Relaxed structures: F-43m AlAs(100) on F-43m ZnTe(110)

10 cells of AlAs(100) on 6 of ZnTe(110), with [02-1] along [001]; the film is strained by +1.9% and −4.0% in the plane and +1.1% along its normal. The learned potential PET-MAD placed the film on the substrate, for up to three pairs of terminations. DFT then relaxed up to 6 Å on each side of the interface, with the rest of the substrate held and the rest of the film rigid, and the same atoms of each slab alone.

The interface (70 Al, 70 As, 54 Te and 54 Zn atoms), relaxed in r2SCAN+rVV10:
248
Lattice="0 12.1707 0 -12.909 0 0 0 0 51.2" pbc="T T F"
Te -10.761 4.4 6.872
Te -6.458 4.4 6.872
Te -2.155 4.4 6.872
Te -10.761 10.485 6.872
Te -6.458 10.485 6.872
Te -2.155 10.485 6.872
Zn -8.611 5.62 7.6
Zn -4.308 5.62 7.6
Zn -0.005 5.62 7.6
Zn -8.611 11.705 7.6
Zn -4.308 11.705 7.6
Zn -0.005 11.705 7.6
Zn -10.759 3.059 9.133
Zn -6.456 3.059 9.133
Zn -2.153 3.059 9.133
Zn -10.759 9.144 9.133
Zn -6.456 9.144 9.133
Zn -2.153 9.144 9.133
Te -8.609 1.528 9.237
Te -4.306 1.528 9.237
Te -0.003 1.528 9.237
Te -8.609 7.613 9.237
Te -4.306 7.613 9.237
Te -0.003 7.613 9.237
Te -10.757 4.547 11.341
Te -6.454 4.547 11.341
Te -2.151 4.547 11.341
Te -10.757 10.633 11.341
Te -6.454 10.633 11.341
Te -2.151 10.633 11.341
Zn -8.605 6.075 11.384
Zn -4.302 6.075 11.384
Zn 0.001 6.075 11.384
Zn -8.605 12.16 11.384
Zn -4.302 12.16 11.384
Zn 0.001 12.16 11.384
Te -8.606 1.521 13.507
Te -4.303 1.521 13.507
Te 0 1.521 13.507
Zn -10.758 3.043 13.507
Zn -6.455 3.043 13.507
Zn -2.151 3.043 13.507
Te -8.606 7.607 13.507
Te -4.303 7.607 13.507
Te 0 7.607 13.507
Zn -10.758 9.128 13.507
Zn -6.455 9.128 13.507
Zn -2.151 9.128 13.507
Zn -8.606 0 15.658
Zn -4.303 0 15.658
Zn 0 0 15.658
Te -10.758 4.564 15.658
Te -6.455 4.564 15.658
Te -2.151 4.564 15.658
Zn -8.606 6.085 15.658
Zn -4.303 6.085 15.658
Zn 0 6.085 15.658
Te -10.758 10.649 15.658
Te -6.455 10.649 15.658
Te -2.151 10.649 15.658
Te -8.606 1.521 17.81
Te -4.303 1.521 17.81
Te 0 1.521 17.81
Zn -10.758 3.043 17.81
Zn -6.455 3.043 17.81
Zn -2.151 3.043 17.81
Te -8.606 7.607 17.81
Te -4.303 7.607 17.81
Te 0 7.607 17.81
Zn -10.758 9.128 17.81
Zn -6.455 9.128 17.81
Zn -2.151 9.128 17.81
Zn -4.191 12.057 19.834
Te -6.495 4.617 19.923
Te -2.144 4.686 19.872
Te -6.407 10.654 19.924
Zn -8.582 12.151 19.941
Zn -12.874 0.012 20.035
Te -10.808 4.592 19.969
Zn -8.644 6.108 20.015
Te -10.735 10.605 19.956
Te -2.07 10.567 20.018
Zn -4.355 6.185 20.051
Zn -0.008 6.218 20.051
Te -4.147 1.788 21.666
Zn -6.575 2.828 21.821
Zn -10.602 2.909 21.963
Zn -1.87 3.198 21.957
Zn -10.942 8.982 22.01
Te -8.62 1.308 22.142
Zn -2.217 8.881 22.078
Zn -6.345 9.13 22.053
Te -8.533 7.661 22.249
Te -12.864 1.457 22.323
Te -4.379 7.464 22.328
Te -0.055 7.413 22.369
Zn -4.471 12.131 23.293
Te -6.727 11.044 24.028
Te -11.089 10.583 24.136
Te -5.977 3.982 24.153
Te -10.067 4.378 24.178
Te -1.833 4.43 24.324
Zn -7.974 6.123 24.325
Te -2.638 10.608 24.254
Zn -0.405 12.076 24.593
Zn -8.935 11.856 25.552
Al -3.84 3.089 25.675
Zn -12.254 4.574 25.665
Al -8.037 3.677 25.785
Zn -5.376 7.121 25.891
Al -4.847 10.885 25.863
Al -3.032 6.426 25.955
Al -10.837 8.797 26.068
As -4.424 0.922 26.886
As -7.38 5.761 26.942
As -1.834 8.321 26.939
As -0.328 0.41 27.027
As -8.5 1.684 26.992
As -11.312 6.618 26.97
As -5.748 9.158 27.231
As -12.469 2.776 27.33
As -9.586 10.365 27.348
As -3.328 4.534 27.499
Al -2.498 0.33 28.397
Al -6.46 1.357 28.376
Al -9.261 6.316 28.417
Al -10.33 2.481 28.527
Al -0.174 7.5 28.467
Al -3.715 8.677 28.489
Al -11.589 11.249 28.511
Al -5.386 5.14 28.586
Al -1.341 3.776 28.726
Al -7.634 9.8 28.661
As -5.952 3.2 29.933
As -9.748 4.426 29.895
As -12.316 9.346 29.901
As -3.158 10.601 29.879
As -0.665 5.692 30.028
As -4.566 6.933 30.014
As -8.463 7.996 30.025
As -7.028 11.744 29.97
As -10.936 0.764 30.101
As -2.024 1.965 30.119
Al -8.974 0.146 31.398
Al -0.019 1.383 31.412
Al -3.992 2.634 31.387
Al -7.838 3.837 31.364
Al -11.642 5.04 31.373
Al -2.638 6.256 31.384
Al -6.496 7.476 31.4
Al -10.397 8.72 31.357
Al -1.306 9.927 31.351
Al -5.102 11.119 31.351
As -4.55 0.785 32.848
As -8.423 2.002 32.848
As -12.295 3.219 32.848
As -3.259 4.436 32.848
As -7.132 5.653 32.848
As -11.004 6.87 32.848
As -1.968 8.088 32.848
As -5.841 9.305 32.848
As -9.713 10.522 32.848
As -0.677 11.739 32.848
Al -2.613 0.177 34.243
Al -6.486 1.394 34.243
Al -10.359 2.611 34.243
Al -1.323 3.828 34.243
Al -5.195 5.045 34.243
Al -9.068 6.262 34.243
Al -0.032 7.479 34.243
Al -3.904 8.696 34.243
Al -7.777 9.913 34.243
Al -11.65 11.131 34.243
As -11.004 0.785 35.712
As -1.968 2.002 35.712
As -5.841 3.219 35.712
As -9.713 4.436 35.712
As -0.677 5.653 35.712
As -4.55 6.87 35.712
As -8.423 8.088 35.712
As -12.295 9.305 35.712
As -3.259 10.522 35.712
As -7.132 11.739 35.712
Al -9.068 0.177 37.107
Al -0.032 1.394 37.107
Al -3.904 2.611 37.107
Al -7.777 3.828 37.107
Al -11.65 5.045 37.107
Al -2.613 6.262 37.107
Al -6.486 7.479 37.107
Al -10.359 8.696 37.107
Al -1.323 9.913 37.107
Al -5.195 11.131 37.107
As -4.55 0.785 38.576
As -8.423 2.002 38.576
As -12.295 3.219 38.576
As -3.259 4.436 38.576
As -7.132 5.653 38.576
As -11.004 6.87 38.576
As -1.968 8.088 38.576
As -5.841 9.305 38.576
As -9.713 10.522 38.576
As -0.677 11.739 38.576
Al -2.613 0.177 39.971
Al -6.486 1.394 39.971
Al -10.359 2.611 39.971
Al -1.323 3.828 39.971
Al -5.195 5.045 39.971
Al -9.068 6.262 39.971
Al -0.032 7.479 39.971
Al -3.904 8.696 39.971
Al -7.777 9.913 39.971
Al -11.65 11.131 39.971
As -11.003 0.798 41.436
As -1.968 1.989 41.439
As -5.84 3.232 41.436
As -9.714 4.423 41.439
As -0.676 5.667 41.436
As -4.55 6.857 41.439
As -8.421 8.101 41.436
As -12.296 9.291 41.439
As -3.258 10.535 41.436
As -7.132 11.725 41.439
Al -9.069 0.179 42.857
Al -0.029 1.396 42.871
Al -3.906 2.613 42.857
Al -7.774 3.83 42.871
Al -11.651 5.047 42.857
Al -2.611 6.264 42.871
Al -6.487 7.481 42.857
Al -10.356 8.698 42.871
Al -1.324 9.915 42.857
Al -5.193 11.132 42.871
Al -2.613 0.186 44.168
Al -10.358 2.62 44.168
Al -5.194 5.054 44.168
Al -0.031 7.489 44.168
Al -7.776 9.923 44.168
As -4.795 0.878 44.381
As -8.179 1.914 44.38
As -12.54 3.312 44.381
As -3.015 4.348 44.38
As -7.377 5.746 44.381
As -10.761 6.783 44.38
As -2.213 8.18 44.381
As -5.597 9.217 44.38
As -9.959 10.614 44.381
As -0.434 11.651 44.38

The strained slab of F-43m AlAs(100) alone (70 Al and 70 As atoms), relaxed in r2SCAN+rVV10:
140
Lattice="0 12.1707 0 -12.909 0 0 0 0 30.72" pbc="T T F"
As -4.458 1.019 6.673
Al -0.037 1.305 6.664
As -8.525 1.591 6.675
As -12.204 3.453 6.673
Al -7.783 3.739 6.664
As -3.362 4.026 6.674
As -7.04 5.887 6.673
Al -2.619 6.174 6.663
As -11.107 6.46 6.675
As -1.877 8.322 6.673
Al -10.364 8.607 6.664
As -5.943 8.894 6.674
As -9.622 10.755 6.674
Al -5.2 11.042 6.663
As -0.78 11.328 6.674
Al -2.619 0.089 8.146
Al -10.364 2.522 8.146
Al -5.2 4.957 8.145
Al -0.038 7.391 8.146
Al -7.782 9.825 8.145
Al -6.491 1.305 8.162
Al -1.329 3.74 8.162
Al -9.073 6.173 8.162
Al -3.91 8.608 8.162
Al -11.656 11.042 8.162
As -11.02 0.705 9.645
As -1.962 1.905 9.645
As -5.857 3.14 9.645
As -9.708 4.339 9.645
As -0.693 5.574 9.645
As -4.544 6.773 9.645
As -8.439 8.008 9.645
As -12.29 9.207 9.645
As -3.275 10.442 9.645
As -7.126 11.641 9.645
Al -9.073 0.088 11.025
Al -0.037 1.305 11.039
Al -3.91 2.522 11.025
Al -7.782 3.739 11.039
Al -11.655 4.956 11.025
Al -2.619 6.173 11.039
Al -6.491 7.39 11.025
Al -10.364 8.607 11.039
Al -1.328 9.824 11.025
Al -5.201 11.041 11.039
As -4.556 0.696 12.5
As -8.428 1.913 12.5
As -12.301 3.13 12.5
As -3.265 4.347 12.5
As -7.138 5.564 12.5
As -11.01 6.781 12.5
As -1.974 7.998 12.5
As -5.847 9.216 12.5
As -9.719 10.433 12.5
As -0.683 11.65 12.5
Al -2.619 0.088 13.895
Al -6.492 1.305 13.895
Al -10.365 2.522 13.895
Al -1.328 3.739 13.895
Al -5.201 4.956 13.895
Al -9.074 6.173 13.895
Al -0.037 7.39 13.895
Al -3.91 8.607 13.895
Al -7.783 9.825 13.895
Al -11.655 11.042 13.895
As -11.01 0.696 15.364
As -1.974 1.913 15.364
As -5.847 3.13 15.364
As -9.719 4.347 15.364
As -0.683 5.564 15.364
As -4.556 6.781 15.364
As -8.428 7.998 15.364
As -12.301 9.216 15.364
As -3.265 10.433 15.364
As -7.138 11.65 15.364
Al -9.074 0.088 16.759
Al -0.037 1.305 16.759
Al -3.91 2.522 16.759
Al -7.783 3.739 16.759
Al -11.655 4.956 16.759
Al -2.619 6.173 16.759
Al -6.492 7.39 16.759
Al -10.365 8.607 16.759
Al -1.328 9.825 16.759
Al -5.201 11.042 16.759
As -4.556 0.696 18.228
As -8.428 1.913 18.228
As -12.301 3.13 18.228
As -3.265 4.347 18.228
As -7.138 5.564 18.228
As -11.01 6.781 18.228
As -1.974 7.998 18.228
As -5.847 9.216 18.228
As -9.719 10.433 18.228
As -0.683 11.65 18.228
Al -2.619 0.088 19.623
Al -6.492 1.305 19.623
Al -10.365 2.522 19.623
Al -1.328 3.739 19.623
Al -5.201 4.956 19.623
Al -9.074 6.173 19.623
Al -0.037 7.39 19.623
Al -3.91 8.607 19.623
Al -7.783 9.825 19.623
Al -11.655 11.042 19.623
As -11.009 0.709 21.089
As -1.974 1.9 21.091
As -5.845 3.143 21.089
As -9.72 4.334 21.091
As -0.682 5.578 21.089
As -4.556 6.768 21.091
As -8.427 8.012 21.089
As -12.301 9.202 21.091
As -3.264 10.446 21.089
As -7.138 11.636 21.091
Al -9.075 0.09 22.51
Al -0.035 1.307 22.523
Al -3.912 2.524 22.51
Al -7.78 3.741 22.523
Al -11.657 4.958 22.51
Al -2.617 6.175 22.523
Al -6.493 7.392 22.51
Al -10.362 8.609 22.523
Al -1.33 9.826 22.51
Al -5.199 11.043 22.523
Al -2.619 0.097 23.82
Al -10.364 2.531 23.82
Al -5.2 4.965 23.82
Al -0.037 7.399 23.82
Al -7.782 9.834 23.82
As -4.801 0.789 24.034
As -8.185 1.825 24.033
As -12.546 3.223 24.034
As -3.021 4.259 24.033
As -7.383 5.657 24.034
As -10.767 6.694 24.033
As -2.219 8.091 24.034
As -5.603 9.128 24.033
As -9.965 10.525 24.034
As -0.44 11.562 24.033

The interface (70 Al, 70 As, 54 Te and 54 Zn atoms), relaxed in r2SCAN+rVV10:
248
Lattice="0 12.1707 0 -12.909 0 0 0 0 53.76" pbc="T T F"
Te -10.761 4.4 7.381
Te -6.458 4.4 7.381
Te -2.155 4.4 7.381
Te -10.761 10.485 7.381
Te -6.458 10.485 7.381
Te -2.155 10.485 7.381
Zn -8.611 5.62 8.109
Zn -4.308 5.62 8.109
Zn -0.005 5.62 8.109
Zn -8.611 11.705 8.109
Zn -4.308 11.705 8.109
Zn -0.005 11.705 8.109
Zn -10.759 3.059 9.642
Zn -6.456 3.059 9.642
Zn -2.153 3.059 9.642
Zn -10.759 9.144 9.642
Zn -6.456 9.144 9.642
Zn -2.153 9.144 9.642
Te -8.609 1.528 9.746
Te -4.306 1.528 9.746
Te -0.003 1.528 9.746
Te -8.609 7.613 9.746
Te -4.306 7.613 9.746
Te -0.003 7.613 9.746
Te -10.757 4.547 11.85
Te -6.454 4.547 11.85
Te -2.151 4.547 11.85
Te -10.757 10.633 11.85
Te -6.454 10.633 11.85
Te -2.151 10.633 11.85
Zn -8.605 6.075 11.893
Zn -4.302 6.075 11.893
Zn 0.001 6.075 11.893
Zn -8.605 12.16 11.893
Zn -4.302 12.16 11.893
Zn 0.001 12.16 11.893
Te -8.606 1.521 14.016
Te -4.303 1.521 14.016
Te 0 1.521 14.016
Zn -10.758 3.043 14.016
Zn -6.455 3.043 14.016
Zn -2.151 3.043 14.016
Te -8.606 7.607 14.016
Te -4.303 7.607 14.016
Te 0 7.607 14.016
Zn -10.758 9.128 14.016
Zn -6.455 9.128 14.016
Zn -2.151 9.128 14.016
Zn -8.606 0 16.168
Zn -4.303 0 16.168
Zn 0 0 16.168
Te -10.758 4.564 16.168
Te -6.455 4.564 16.168
Te -2.151 4.564 16.168
Zn -8.606 6.085 16.168
Zn -4.303 6.085 16.168
Zn 0 6.085 16.168
Te -10.758 10.649 16.168
Te -6.455 10.649 16.168
Te -2.151 10.649 16.168
Te -8.606 1.521 18.319
Te -4.303 1.521 18.319
Te 0 1.521 18.319
Zn -10.758 3.043 18.319
Zn -6.455 3.043 18.319
Zn -2.151 3.043 18.319
Te -8.606 7.607 18.319
Te -4.303 7.607 18.319
Te 0 7.607 18.319
Zn -10.758 9.128 18.319
Zn -6.455 9.128 18.319
Zn -2.151 9.128 18.319
Te -6.445 4.581 20.438
Zn -12.903 6.028 20.426
Zn -8.612 6.061 20.435
Te -10.751 10.718 20.429
Te -2.143 10.668 20.401
Zn -8.53 12.113 20.411
Zn -4.301 12.156 20.43
Zn -0.023 0.064 20.527
Te -10.751 4.507 20.543
Te -2.15 4.543 20.547
Zn -4.298 6.098 20.479
Te -6.418 10.58 20.596
Zn -10.687 9.029 22.384
Te -8.524 1.513 22.518
Te -4.214 1.539 22.506
Zn -6.345 3.004 22.524
Te -0.018 7.679 22.473
Zn -2.217 9.151 22.527
Te -8.62 7.509 22.607
Zn -10.762 2.949 22.735
Te -4.351 7.573 22.689
Te -12.901 1.443 22.78
Zn -2.057 3.088 22.813
Zn -6.513 9.07 22.851
Zn -4.361 5.658 24.483
Te -2.409 10.852 24.5
Zn -8.343 0.137 24.68
Zn -12.6 6.385 24.718
Te -6.56 4.269 24.794
Zn -8.607 5.883 24.787
Te -11.176 10.25 24.774
Zn -4.544 0.356 24.869
Te -10.778 4.43 24.949
Te -1.941 4.862 24.989
Zn -0.205 0.155 25.172
Te -6.306 10.613 25.355
As -10.184 0.052 26.201
As -4.17 2.283 26.167
As -7.75 7.604 26.168
As -2.721 8.868 26.155
As -11.725 8.135 26.271
Al -6.217 2.673 27.327
Al -8.327 11.235 27.429
Al -4.332 10.001 27.545
Al -0.18 0.66 27.556
Al -11.641 4.221 27.593
Al -9.652 7.714 27.598
Al -0.725 8.94 27.596
Al -1.226 4.886 27.665
Al -2.642 1.439 27.816
Al -6.378 6.639 27.796
As -7.583 1.035 28.68
As -11.589 2.15 28.855
As -6.397 4.536 28.923
As -10.327 5.806 28.934
As -1.287 6.999 28.943
As -5.168 8.287 29.03
As -9.021 9.56 29.039
As -0.005 10.789 28.951
As -3.849 11.851 29.011
As -2.501 3.464 29.142
Al -9.594 1.577 30.184
Al -5.79 0.368 30.3
Al -8.392 5.156 30.319
Al -0.531 2.796 30.402
Al -4.466 4.061 30.403
Al -12.229 6.482 30.368
Al -3.184 7.634 30.368
Al -7.108 8.915 30.428
Al -10.989 10.202 30.36
Al -1.907 11.263 30.395
As -1.256 0.959 31.833
As -5.138 2.185 31.801
As -9.008 3.347 31.786
As -7.724 7.008 31.795
As -11.574 8.325 31.811
As -6.424 10.752 31.835
As -10.263 12.004 31.795
As -12.847 4.653 31.855
As -3.847 5.862 31.866
As -2.552 9.451 31.853
Al -12.226 0.37 33.214
Al -3.19 1.587 33.214
Al -7.062 2.804 33.214
Al -10.935 4.021 33.214
Al -1.899 5.238 33.214
Al -5.772 6.455 33.214
Al -9.644 7.672 33.214
Al -0.608 8.889 33.214
Al -4.481 10.106 33.214
Al -8.353 11.323 33.214
As -7.708 0.978 34.683
As -11.581 2.195 34.683
As -2.545 3.412 34.683
As -6.417 4.629 34.683
As -10.29 5.846 34.683
As -1.254 7.063 34.683
As -5.126 8.28 34.683
As -8.999 9.497 34.683
As -12.872 10.714 34.683
As -3.836 11.931 34.683
Al -5.772 0.37 36.078
Al -9.644 1.587 36.078
Al -0.608 2.804 36.078
Al -4.481 4.021 36.078
Al -8.353 5.238 36.078
Al -12.226 6.455 36.078
Al -3.19 7.672 36.078
Al -7.062 8.889 36.078
Al -10.935 10.106 36.078
Al -1.899 11.323 36.078
As -1.254 0.978 37.547
As -5.126 2.195 37.547
As -8.999 3.412 37.547
As -12.872 4.629 37.547
As -3.836 5.846 37.547
As -7.708 7.063 37.547
As -11.581 8.28 37.547
As -2.545 9.497 37.547
As -6.417 10.714 37.547
As -10.29 11.931 37.547
Al -12.226 0.37 38.942
Al -3.19 1.587 38.942
Al -7.062 2.804 38.942
Al -10.935 4.021 38.942
Al -1.899 5.238 38.942
Al -5.772 6.455 38.942
Al -9.644 7.672 38.942
Al -0.608 8.889 38.942
Al -4.481 10.106 38.942
Al -8.353 11.323 38.942
As -7.708 0.978 40.411
As -11.581 2.195 40.411
As -2.545 3.412 40.411
As -6.417 4.629 40.411
As -10.29 5.846 40.411
As -1.254 7.063 40.411
As -5.126 8.28 40.411
As -8.999 9.497 40.411
As -12.872 10.714 40.411
As -3.836 11.931 40.411
Al -5.749 0.372 41.797
Al -9.667 1.586 41.803
Al -0.586 2.806 41.797
Al -4.504 4.02 41.803
Al -8.331 5.24 41.797
Al -12.249 6.455 41.803
Al -3.167 7.674 41.797
Al -7.085 8.889 41.803
Al -10.913 10.108 41.797
Al -1.922 11.323 41.803
As -1.256 0.982 43.26
As -5.128 2.193 43.297
As -9.002 3.416 43.26
As -12.873 4.627 43.297
As -3.838 5.85 43.26
As -7.71 7.061 43.297
As -11.584 8.284 43.26
As -2.546 9.495 43.297
As -6.42 10.719 43.26
As -10.292 11.929 43.297
Al -3.03 2.045 44.592
Al -7.223 2.357 44.586
Al -10.775 4.479 44.592
Al -2.06 4.792 44.586
Al -5.612 6.913 44.592
Al -9.805 7.226 44.586
Al -0.448 9.347 44.592
Al -4.642 9.66 44.586
Al -8.194 11.781 44.592
Al -12.387 12.094 44.586
As -7.757 1.004 46.402
As -2.594 3.438 46.402
As -10.339 5.872 46.402
As -5.176 8.306 46.402
As -0.012 10.74 46.402

The strained slab of F-43m AlAs(100) alone (70 Al and 70 As atoms), relaxed in r2SCAN+rVV10:
140
Lattice="0 12.1707 0 -12.909 0 0 0 0 34.56" pbc="T T F"
As -7.35 7.055 6.938
As -4.737 1.71 7.029
As -10.356 11.107 7.143
As -10.954 8.683 7.176
As -1.394 10.606 7.385
Al -9.095 7.643 8.44
Al -12.217 11.834 8.614
Al -5.978 6.598 8.701
Al -12.877 8.965 8.661
Al -3.251 1.447 8.777
Al -6.086 2.479 8.751
Al -3.211 10.105 8.894
Al -8.704 11.192 8.922
Al -0.768 4.886 9.14
Al -11.273 4.04 9.195
As -4.581 8.246 9.926
As -7.43 0.836 10.013
As -11.33 1.769 9.951
As -9.852 5.766 10.029
As -0.852 7.08 10.045
As -2.193 3.227 10.102
As -6.024 4.536 10.085
As -8.568 9.233 10.273
As -3.454 11.882 10.44
As -12.439 10.454 10.546
Al -9.34 1.448 11.468
Al -0.22 2.598 11.501
Al -4.117 3.93 11.529
Al -7.986 5.074 11.506
Al -11.807 6.346 11.475
Al -2.799 7.532 11.488
Al -6.527 8.78 11.496
Al -5.538 0.235 11.587
Al -10.429 9.909 11.724
Al -1.49 11.183 11.734
As -4.761 2.078 12.997
As -8.638 3.252 12.98
As -12.483 4.484 12.954
As -3.433 5.727 13.002
As -7.281 6.926 12.962
As -0.848 0.881 13.088
As -11.194 8.071 13.079
As -2.182 9.299 13.062
As -6.033 10.561 13.054
As -9.869 11.836 13.056
Al -11.836 0.224 14.415
Al -2.8 1.441 14.415
Al -6.673 2.658 14.415
Al -10.545 3.875 14.415
Al -1.509 5.092 14.415
Al -5.382 6.309 14.415
Al -9.254 7.526 14.415
Al -0.218 8.743 14.415
Al -4.091 9.96 14.415
Al -7.963 11.177 14.415
As -7.318 0.832 15.884
As -11.191 2.049 15.884
As -2.155 3.266 15.884
As -6.027 4.483 15.884
As -9.9 5.7 15.884
As -0.864 6.917 15.884
As -4.736 8.134 15.884
As -8.609 9.351 15.884
As -12.482 10.568 15.884
As -3.446 11.786 15.884
Al -5.382 0.224 17.279
Al -9.254 1.441 17.279
Al -0.218 2.658 17.279
Al -4.091 3.875 17.279
Al -7.963 5.092 17.279
Al -11.836 6.309 17.279
Al -2.8 7.526 17.279
Al -6.673 8.743 17.279
Al -10.545 9.96 17.279
Al -1.509 11.177 17.279
As -0.864 0.832 18.748
As -4.736 2.049 18.748
As -8.609 3.266 18.748
As -12.482 4.483 18.748
As -3.446 5.7 18.748
As -7.318 6.917 18.748
As -11.191 8.134 18.748
As -2.155 9.351 18.748
As -6.027 10.568 18.748
As -9.9 11.786 18.748
Al -11.836 0.224 20.142
Al -2.8 1.441 20.142
Al -6.673 2.658 20.142
Al -10.545 3.875 20.142
Al -1.509 5.092 20.142
Al -5.382 6.309 20.142
Al -9.254 7.526 20.142
Al -0.218 8.743 20.142
Al -4.091 9.96 20.142
Al -7.963 11.177 20.142
As -7.318 0.832 21.611
As -11.191 2.049 21.611
As -2.155 3.266 21.611
As -6.027 4.483 21.611
As -9.9 5.7 21.611
As -0.864 6.917 21.611
As -4.736 8.134 21.611
As -8.609 9.351 21.611
As -12.482 10.568 21.611
As -3.446 11.786 21.611
Al -5.359 0.226 22.997
Al -9.277 1.44 23.003
Al -0.196 2.66 22.997
Al -4.114 3.874 23.003
Al -7.941 5.094 22.997
Al -11.859 6.308 23.003
Al -2.778 7.528 22.997
Al -6.696 8.743 23.003
Al -10.523 9.962 22.997
Al -1.532 11.177 23.003
As -0.867 0.836 24.46
As -4.738 2.047 24.498
As -8.612 3.27 24.46
As -12.483 4.481 24.498
As -3.448 5.704 24.46
As -7.32 6.915 24.498
As -11.194 8.138 24.46
As -2.156 9.349 24.498
As -6.03 10.573 24.46
As -9.902 11.783 24.498
Al -2.64 1.898 25.792
Al -6.833 2.211 25.786
Al -10.386 4.333 25.792
Al -1.67 4.646 25.786
Al -5.222 6.767 25.792
Al -9.415 7.08 25.786
Al -0.058 9.201 25.792
Al -4.252 9.514 25.786
Al -7.804 11.635 25.792
Al -11.997 11.948 25.786
As -7.367 0.857 27.602
As -2.204 3.292 27.602
As -9.949 5.726 27.602
As -4.786 8.16 27.602
As -12.531 10.594 27.602
